Relaxed structures: amorphous Hf57La32Al11 oxide

A learned potential made each cell by melting and quenching, and DFT then relaxed it at 0 K.

A cell of the glass, with its volume free (Al4Hf21La12O66), relaxed in r2SCAN+rVV10:
103
Lattice="11.2015 0 0 0 11.2015 0 0 0 11.2015" pbc="T T T"
O 1.825 7.919 0.387
O 5.941 1.283 0.494
Hf 5.396 3.241 0.557
Hf 5.808 6.512 0.554
Hf 10.336 0.346 0.701
O 8.874 1.726 0.727
O 1.747 4.473 0.725
O 4.32 5.088 0.879
O 4.673 8.195 0.878
Hf 8.582 9.043 0.903
O 6.793 10.179 0.971
La 0.152 6.126 1.111
O 10.752 9.582 1.079
O 9.456 4.811 1.321
O 3.427 10.493 1.361
O 3.75 2.606 1.544
O 0.858 0.859 1.736
O 7.125 3.181 1.695
Hf 7.303 1.033 2.093
Hf 5.154 9.829 2.051
O 6.634 6.161 2.266
O 8.906 10.878 2.275
Hf 2.926 4.356 2.409
La 1.509 9.478 2.427
O 8.141 8.296 2.837
O 5.712 0.282 3.14
O 1.27 5.388 3.176
La 8.539 4.223 3.287
O 10.947 8.016 3.396
O 2.653 7.809 3.493
Hf 0.964 1.445 3.612
O 4.206 5.156 3.707
O 5.217 8.586 3.661
O 10.48 2.621 3.773
O 2.32 2.855 3.798
Hf 6.708 7.2 3.973
O 7.868 2.025 4.073
O 2.291 11.198 4.133
Hf 9.379 9.264 4.176
O 10.815 10.86 4.156
Hf 0.994 6.884 4.535
La 4.225 1.206 4.752
O 7.807 5.742 4.761
Hf 9.516 1.174 4.939
O 5.614 3.313 5.029
O 8.255 10.759 4.977
Hf 3.729 8.086 5.218
O 10.751 5.757 5.403
O 7.627 8.344 5.453
Hf 4.352 4.821 5.66
O 2.549 5.847 5.696
O 1.726 8.414 5.666
O 0.351 1.524 5.849
La 0.982 3.924 5.772
O 5.29 6.795 5.783
O 4.564 9.863 5.853
O 10.11 8.85 6.025
O 6.088 0.734 6.179
Hf 7.042 2.539 6.187
Hf 6.731 10.048 6.24
La 1.038 10.424 6.153
O 3.285 3.186 6.453
O 8.946 1.829 6.687
La 8.918 6.251 6.706
O 3.002 0.452 7.13
O 7.658 4.267 7.111
O 3.522 8.115 7.418
Al 9.48 9.441 7.584
O 5.769 2.646 7.745
O 11.002 4.041 7.741
O 8.05 10.419 7.705
O 4.781 5.164 7.849
Hf 5.183 7.151 8.047
Hf 3.959 10.062 8.026
Hf 3.824 2.114 8.142
O 5.815 9.239 8.106
O 10.878 10.392 8.088
La 10.937 1.7 8.48
O 9.378 7.962 8.538
O 7.035 6.505 8.603
Hf 6.522 4.277 8.766
O 4.568 0.459 9.216
O 2.144 2.505 9.17
Al 10.666 4.719 9.303
O 9.018 5.291 9.617
O 7.547 2.664 9.654
O 2.88 9.544 9.702
La 6.965 0.305 9.774
O 0.616 5.914 9.821
Al 8.473 7.022 9.816
O 4.607 3.253 9.889
O 4.279 6.994 9.906
La 2.767 4.939 9.982
La 0.213 8.938 10.005
O 10.424 3.213 10.24
O 0.485 0.347 10.392
O 9.022 10.45 10.615
O 6.667 4.818 10.833
Al 3.382 8.289 10.86
O 7.288 7.732 10.995
Hf 8.615 3.62 11.129
O 9.72 7.58 11.108
La 2.704 1.015 11.174

A cell of the glass, with its volume free (Al4Hf21La12O66), relaxed in r2SCAN+rVV10:
103
Lattice="11.1202 0 0 0 11.1202 0 0 0 11.1202" pbc="T T T"
La 3.189 2.898 0.073
O 10.427 8.688 0.183
O 9.691 2.231 0.332
Al 0.817 5.288 0.255
La 10.914 0.224 0.651
Hf 6.486 10.197 0.787
O 1.896 6.645 0.851
Al 8.157 1.534 0.964
Hf 3.264 10.542 1.146
Hf 3.853 7.228 1.241
O 1.988 1.007 1.275
O 6.506 0.942 1.403
O 1.32 3.96 1.383
O 5.877 6.605 1.39
Hf 9.254 7.293 1.439
O 4.847 3.508 1.612
O 10.716 5.911 1.695
O 4.921 9.083 1.724
O 1.773 9.241 1.811
Hf 6.421 4.552 1.872
O 7.825 9.039 1.897
O 7.742 3.042 2.116
O 9.082 0.621 2.275
O 4.036 0.288 2.777
O 8.101 6.343 2.812
O 10.053 8.418 3.007
Hf 0.972 4.959 3.068
O 3.976 7.009 3.272
La 6.21 7.869 3.458
Hf 8.827 10.153 3.464
La 5.899 1.549 3.617
La 9.648 2.583 3.603
Hf 0.907 8.869 3.6
O 1.163 6.874 3.787
O 6.839 10.309 4.028
O 0.005 10.634 3.962
La 2.286 0.993 4.128
O 0.943 2.881 4.126
O 5.727 4.467 4.05
O 2.632 4.874 4.291
O 10.642 4.793 4.458
O 2.674 9.051 4.606
O 4.148 2.471 4.799
O 9.136 0.652 4.976
La 9.531 6.762 4.98
Hf 2.871 6.858 4.98
O 8.163 3.431 5.063
Al 4.088 4.209 5.118
O 8.671 9.094 5.25
Al 6.854 4.511 5.41
O 7.296 6.212 5.647
O 0.109 8.521 5.604
O 5.405 8.577 5.707
O 3.355 0.292 6
O 6.435 0.969 6.015
Hf 1.006 3.925 5.957
O 4.415 5.859 6.027
Hf 10.359 10.388 6.096
Hf 6.994 10.152 6.187
Hf 3.674 9.568 6.407
O 1.171 5.867 6.482
O 0.7 0.455 6.618
O 2.893 3.691 6.667
O 2.656 7.812 6.816
O 6.206 3.836 6.922
La 8.372 2.071 7.016
Hf 6.102 7.101 7.049
O 10.802 3.148 7.126
La 4.539 1.816 7.334
O 8.65 10.814 7.309
Hf 0.642 7.652 7.44
O 9.897 6.772 7.647
O 7.35 8.508 7.564
O 5.311 10.289 7.642
O 10.957 9.451 8.012
O 2.873 9.905 8.283
La 3.145 5.533 8.507
Hf 1.24 0.059 8.576
O 6.907 5.924 8.622
O 4.85 7.512 8.648
O 8.655 3.911 8.745
O 6.705 1.883 8.77
Hf 6.503 3.776 9.069
Hf 9.029 5.822 9.149
O 2.11 1.716 9.153
O 4.511 3.647 9.205
O 1.354 7.247 9.263
La 8.828 9.572 9.305
O 10.602 0.601 9.429
Hf 4.557 9.48 9.377
La 10.909 2.982 9.511
O 1.769 4.449 10.041
O 10.513 5.31 10.289
O 6.343 8.855 10.327
Hf 6.161 6.725 10.397
O 1.508 10.288 10.489
O 4.267 6.078 10.717
O 8.312 7.052 10.671
O 4.66 10.96 10.798
O 6.802 4.71 10.924
Hf 1.255 8.348 10.907
O 3.374 8.645 10.916
O 8.18 11.013 10.973

A cell of the glass, with its volume free (Al4Hf21La12O66), relaxed in r2SCAN+rVV10:
103
Lattice="11.1719 0 0 0 11.1719 0 0 0 11.1719" pbc="T T T"
O 1.27 1.26 0.004
La 7.506 7.489 0.019
O 2.145 3.721 0.141
Hf 7.599 3.4 0.204
O 9.515 6.081 0.267
O 1.892 7.729 0.272
O 3.809 5.808 0.433
O 2.747 10.185 0.506
Hf 4.061 7.824 0.636
O 3.757 1.942 0.76
O 5.69 3.953 0.816
O 9.813 10.601 1.049
Hf 0.614 10.78 1.067
O 7.514 1.573 1.158
O 0.982 5.694 1.34
O 11.056 3.294 1.423
O 5.752 6.977 1.724
O 8.462 4.223 1.75
Hf 10.232 5.213 1.909
Hf 7.524 10.74 1.943
Hf 1.997 2.649 2.03
Hf 5.039 5.158 2.241
Hf 1.316 7.492 2.315
O 8.11 8.795 2.373
O 3.365 8.046 2.522
O 0.927 9.442 2.528
O 0.933 0.888 2.572
O 3.332 4.207 2.647
O 10.473 7.173 2.583
O 5.739 10.23 2.805
La 3.35 10.408 3.035
O 3.234 1.535 3.346
O 6.482 4.506 3.435
La 8.132 2.683 3.46
Al 9.342 8.134 3.49
O 8.191 0.314 3.689
O 1.28 3.586 3.806
La 6.194 7.902 3.988
O 9.834 4.738 4.077
O 1.518 6.556 4.088
O 4.528 5.811 4.336
O 8.294 6.963 4.258
Hf 2.672 4.986 4.509
La 11.075 11.034 4.638
O 5.806 2.23 4.676
Al 11.016 3.596 4.741
Al 4.089 1.875 4.775
O 10.215 8.895 4.813
O 10.121 2.099 4.875
O 2.117 9.545 5.099
Hf 5.738 4.27 5.311
O 3.631 3.396 5.537
O 6.994 9.279 5.607
O 4.18 0.37 5.714
O 7.704 3.676 5.659
Hf 8.575 5.577 5.686
La 6.709 0.292 5.773
O 6.624 6.079 6.025
La 0.767 7.472 6.111
O 0.212 4.039 6.391
O 2.603 5.774 6.464
O 1.32 0.636 6.639
Hf 2.818 10.408 6.717
O 9.711 6.86 6.832
O 9.919 10.994 6.828
La 9.707 2.421 7.222
La 8.503 8.902 7.306
O 4.204 9.017 7.336
O 5.336 4.246 7.423
La 2.193 3.499 7.683
O 8.739 4.569 7.693
La 4.521 6.509 7.722
O 0.988 9.239 7.659
O 7.495 1.848 7.796
O 6.8 10.486 8.111
Hf 0.147 11.105 8.292
Hf 6.982 3.793 8.371
O 0.352 1.918 8.723
O 6.521 7.777 8.692
O 2.491 10.695 8.892
O 1.035 6.966 9.101
Hf 5.335 9.317 9.07
La 9.872 5.987 9.18
O 9.34 0.184 9.297
O 3.482 2.264 9.259
O 3.324 4.967 9.26
Hf 7.201 0.66 9.57
O 0.492 4.501 9.588
O 3.674 8.005 9.641
Hf 1.759 8.772 9.61
O 9.191 8.439 9.703
O 6.279 2.553 9.898
O 5.196 0.046 9.951
O 7.253 5.037 9.954
O 9.238 2.975 10.183
O 0.192 9.997 10.209
Hf 3.329 0.618 10.472
Al 9.435 10.051 10.523
Hf 0.06 2.829 10.609
Hf 1.883 5.712 10.635
Hf 4.117 3.563 10.694
O 7.654 10.311 10.959
O 5.576 8.806 11.057

A cell of the glass, with its volume free (Al4Hf21La12O66), relaxed in r2SCAN+rVV10:
103
Lattice="11.2543 0 0 0 11.2543 0 0 0 11.2543" pbc="T T T"
O 7.572 3.355 0.016
O 4.574 3.263 0.154
O 9.174 6.945 0.19
La 2.381 2.062 0.268
La 6.729 6.088 0.527
O 6.438 8.554 0.48
Hf 9.523 2.468 0.61
O 0.363 6.088 0.56
Al 9.998 8.629 0.59
O 0.419 9.329 0.606
Hf 6.079 2.19 0.89
Hf 2.275 9.029 1.303
O 9.385 10.217 1.411
O 6.239 0.148 1.522
O 1.958 11.181 1.645
Hf 11.183 11.191 1.613
Hf 1.895 5.405 1.761
Hf 9.927 5.941 1.792
O 4.005 1.55 2.124
O 7.909 2.024 2.178
O 9.649 3.936 2.166
O 10.585 1.69 2.317
O 1.966 7.438 2.328
Hf 5.713 8.953 2.315
O 1.666 3.416 2.351
O 5.948 3.611 2.415
O 5.444 7.013 2.396
O 10.141 7.906 2.361
O 3.844 9.784 2.543
O 8.029 5.761 2.581
Al 3.226 0.177 2.863
O 3.55 5.426 2.893
O 0.24 5.484 3.149
O 7.356 9.662 3.154
Hf 7.109 0.512 3.353
Hf 7.7 3.926 3.399
Hf 9.319 9.453 3.475
O 11.252 10.264 3.544
Hf 11.154 3.283 3.594
La 3.995 3.365 3.664
Hf 4.738 6.603 4.278
La 0.675 7.669 4.295
O 2.457 0.227 4.458
O 5.442 8.508 4.458
O 8.713 11.236 4.484
O 5.499 0.267 4.57
O 7.192 2.208 4.703
O 10.895 1.62 4.849
O 9.336 3.694 4.762
O 6.201 5.021 4.772
O 3.014 7.588 5.034
O 9.588 8.358 5.04
O 0.853 3.828 5.338
O 3.574 5.091 5.504
Hf 0.557 11.205 5.51
La 3.921 9.818 5.586
Hf 9.02 1.728 5.767
Al 5.815 1.334 6.009
O 4.784 2.798 5.981
O 0.869 9.275 6.134
O 0.807 6.583 6.401
Hf 5.266 4.71 6.63
La 8.162 9.734 6.645
La 10.476 4.78 6.706
O 5.114 6.738 6.696
O 10.028 0.025 6.772
Hf 2.858 6.7 6.932
O 7.334 1.063 6.951
La 2.346 2.928 6.952
O 4.653 0.423 7.132
O 1.383 0.829 7.107
O 9.419 2.813 7.424
O 3.469 8.611 7.586
Hf 0.097 8.077 7.707
O 9.373 8.163 7.784
O 3.445 5.006 7.958
O 0.742 4.014 8.31
O 5.828 4.042 8.473
O 7.047 9.576 8.534
O 1.744 7.207 8.728
La 5.6 7.82 8.923
O 0.627 9.617 8.851
La 11.131 0.516 8.956
La 7.654 2.631 8.975
O 10.47 6.37 8.963
Hf 4.338 0.592 9.073
O 3.34 2.436 9.177
Hf 2.579 9.23 9.337
O 7.484 6.657 9.45
Al 9.046 7.428 9.504
O 4.551 9.936 9.561
O 2.447 0.042 9.849
Hf 4.142 4.375 9.792
Hf 0.468 5.145 9.973
O 5.933 1.217 10.161
O 9.371 9.064 10.242
O 8.898 1.154 10.342
O 4.877 6.068 10.407
O 10.412 3.853 10.727
La 7.436 10.426 10.688
O 2.282 4.586 10.964
O 3.055 8.291 11.003
O 0.087 1.221 11.25

A cell of the glass, with its volume free (Al4Hf21La12O66), relaxed in r2SCAN+rVV10:
103
Lattice="11.3017 0 0 0 11.3017 0 0 0 11.3017" pbc="T T T"
O 11.15 4.523 0.122
O 5.859 5.389 0.102
O 6.278 8.352 0.225
O 9.85 2.166 0.47
O 3.353 4.087 0.583
Hf 11.281 6.402 0.641
O 9.732 7.8 0.792
O 3.955 0.506 0.958
O 3.883 7.035 0.988
O 2.066 9.104 1.085
O 9.22 10.967 1.192
Hf 9.314 3.951 1.312
O 6.556 0.118 1.595
Hf 1.98 11.073 1.619
Hf 5.742 7.361 1.84
La 5.187 3.229 1.934
O 1.448 6.366 1.922
Hf 10.545 1.155 2.157
O 1.324 1.685 2.162
O 10.023 5.727 2.28
O 7.35 6.205 2.283
O 4.49 9.156 2.265
O 7.642 3.566 2.371
O 0.162 10.601 2.352
Hf 2.655 7.826 2.627
Hf 8.89 7.536 2.698
Hf 4.887 11.051 2.747
O 7.138 8.67 2.775
Hf 8.014 10.626 2.807
O 10.393 3.075 2.922
O 2.947 11.078 3.408
O 9.467 9.282 3.533
O 9.024 0.87 3.552
O 5.502 4.619 3.643
O 4.564 7.081 3.615
O 1.022 8.462 3.733
O 4.935 1.614 3.819
O 2.71 4.065 3.777
Hf 7.498 4.948 3.931
La 0.422 5.078 4.032
O 6.397 10.796 4.241
O 0.022 0.875 4.397
Hf 11.119 10.149 4.393
La 2.176 1.817 4.54
O 8.474 6.808 4.517
Hf 3.902 5.321 4.696
O 2.321 6.605 4.695
O 9.208 4.328 4.885
Al 6.133 1.105 5.033
Hf 9.847 2.366 5.004
La 6.108 8.255 5.235
O 7.556 2.113 5.329
O 0.395 3.264 5.357
Al 1.416 7.908 5.511
O 1.342 9.734 5.717
O 6.724 5.51 5.797
O 9.96 10.429 6.049
O 11.237 7.07 6.065
O 4.092 4.166 6.322
O 4.645 9.404 6.56
O 5.767 0.796 6.738
La 9.037 5.995 6.654
O 4.561 6.826 6.717
O 2.194 0.851 6.899
O 9.501 2.481 7.049
O 7.392 9.177 6.98
O 2.072 7.983 7.305
Hf 7.575 1.911 7.407
Hf 5.531 5.202 7.405
Hf 1.81 10.327 7.541
Hf 9.181 9.857 7.738
O 6.29 3.318 7.908
Al 3.901 8.075 7.902
Hf 5.857 10.31 7.915
La 3.045 2.732 7.962
O 9.504 7.862 8.106
O 7.816 0.071 8.214
Hf 0.221 7.409 8.228
O 10.756 5.569 8.268
O 0.089 9.703 8.462
O 7.196 5.676 8.608
O 3.345 9.81 8.687
O 5.643 8.51 8.881
O 1.163 3.178 9.111
La 10.263 3.567 9.199
O 4.636 4.562 9.194
O 8.098 2.476 9.403
O 3.533 7.145 9.496
O 3.37 1.764 9.916
Hf 6.739 3.991 9.94
O 8.877 9.773 9.889
O 5.576 11.149 9.88
La 7.704 7.569 9.99
O 0.443 7.426 10.258
Al 4.714 1.123 10.725
La 7.842 0.522 10.779
Hf 3.986 5.623 10.793
La 4.145 9.111 10.802
O 8.452 4.649 10.885
O 5.932 2.39 11.052
La 10.924 9.69 11.054
O 1.004 0.265 11.197
La 1.619 2.675 11.299

A cell of the glass, with its volume free (Al5Hf21La11O66), relaxed in r2SCAN+rVV10:
103
Lattice="11.0943 0 0 0 11.0943 0 0 0 11.0943" pbc="T T T"
Hf 4.177 1.76 0.254
O 8.059 5.648 0.32
Hf 7.101 3.778 0.411
La 10.397 5.479 0.54
O 7.223 10.86 0.618
La 3.429 5.217 0.676
La 9.378 1.183 0.757
O 6.169 7.823 0.993
O 0.564 0.66 1.242
O 6.009 2.285 1.28
Hf 7.996 9.059 1.343
La 3.751 9.1 1.369
O 3.508 2.976 1.818
O 9.964 3.374 1.795
O 9.76 9.915 1.79
O 4.493 0.227 1.864
O 1.35 4.947 1.877
Hf 6.752 6.25 2.147
O 10.989 7.09 2.323
Hf 6.418 0.545 2.393
O 7.38 4.29 2.414
O 8.45 7.359 2.433
La 1.324 2.677 2.473
O 4.895 5.506 2.682
O 8.166 1.552 2.842
O 2.939 7.052 2.758
O 2.076 9.714 2.791
Al 1.368 6.373 2.899
O 7.031 9.803 3.038
Hf 0.225 10.282 3.061
Hf 8.833 3.306 3.594
La 4.94 3.421 3.771
O 4.686 8.87 3.818
O 1.145 0.843 3.938
O 6.433 6.949 4.043
Hf 9.751 7.175 3.978
O 5.689 1.073 4.238
O 10.957 3.262 4.304
O 9.288 5.226 4.34
Hf 4.331 6.881 4.265
O 11.002 8.69 4.541
La 3.397 10.916 4.515
O 1.018 6.102 4.609
O 10.066 11.008 4.567
O 3.028 2.52 4.8
O 7.078 3.471 4.91
Hf 6.453 9.085 4.931
O 8.407 8.299 5.114
Hf 11.033 1.504 5.453
O 9.072 2.109 5.521
O 4.624 5.226 5.566
Hf 7.044 1.559 5.741
Hf 10.987 4.731 5.733
O 7.588 10.701 5.717
O 3.135 7.564 5.787
O 1.738 9.858 5.857
Hf 1.144 7.823 6.047
La 7.341 5.661 6.127
O 10.239 6.742 6.127
Hf 9.446 9.768 6.068
O 4.954 10.027 6.188
O 5.904 7.601 6.386
Al 3.321 2.415 6.522
O 5.088 2.176 6.675
O 0.55 3.118 6.903
O 9.406 4.533 7.006
O 10.691 0.391 7.132
O 2.477 1.032 7.186
Al 4.299 5.132 7.329
Hf 4.404 8.513 7.376
O 10.942 8.917 7.413
O 1.097 6.175 7.485
O 3.107 3.83 7.597
Hf 1.385 10.565 7.693
O 7.322 1.818 7.769
O 8.518 9.61 7.887
O 5.877 4.505 7.971
O 2.457 8.809 8.119
Al 5.825 2.734 8.214
Hf 10.111 6.146 8.182
O 3.93 6.556 8.326
O 8.211 6.61 8.262
La 9.586 2.428 8.375
Hf 1.567 3.608 9.031
O 5.487 8.979 9.012
O 10.622 4.492 9.321
Hf 1.992 7.153 9.273
Hf 9.901 9.349 9.31
La 6.918 10.831 9.256
O 5.442 1.881 9.704
O 10.949 7.387 9.689
O 0.669 10.265 9.669
O 9.237 0.144 9.771
O 0.605 1.944 9.778
La 6.525 6.92 9.769
O 1.777 5.316 10.061
O 8.351 2.803 10.365
O 2.979 3.085 10.368
O 8.392 8.626 10.483
Al 1.242 0.513 10.682
O 2.957 0.25 10.822
O 2.973 7.541 10.922
O 5.616 4.964 10.984
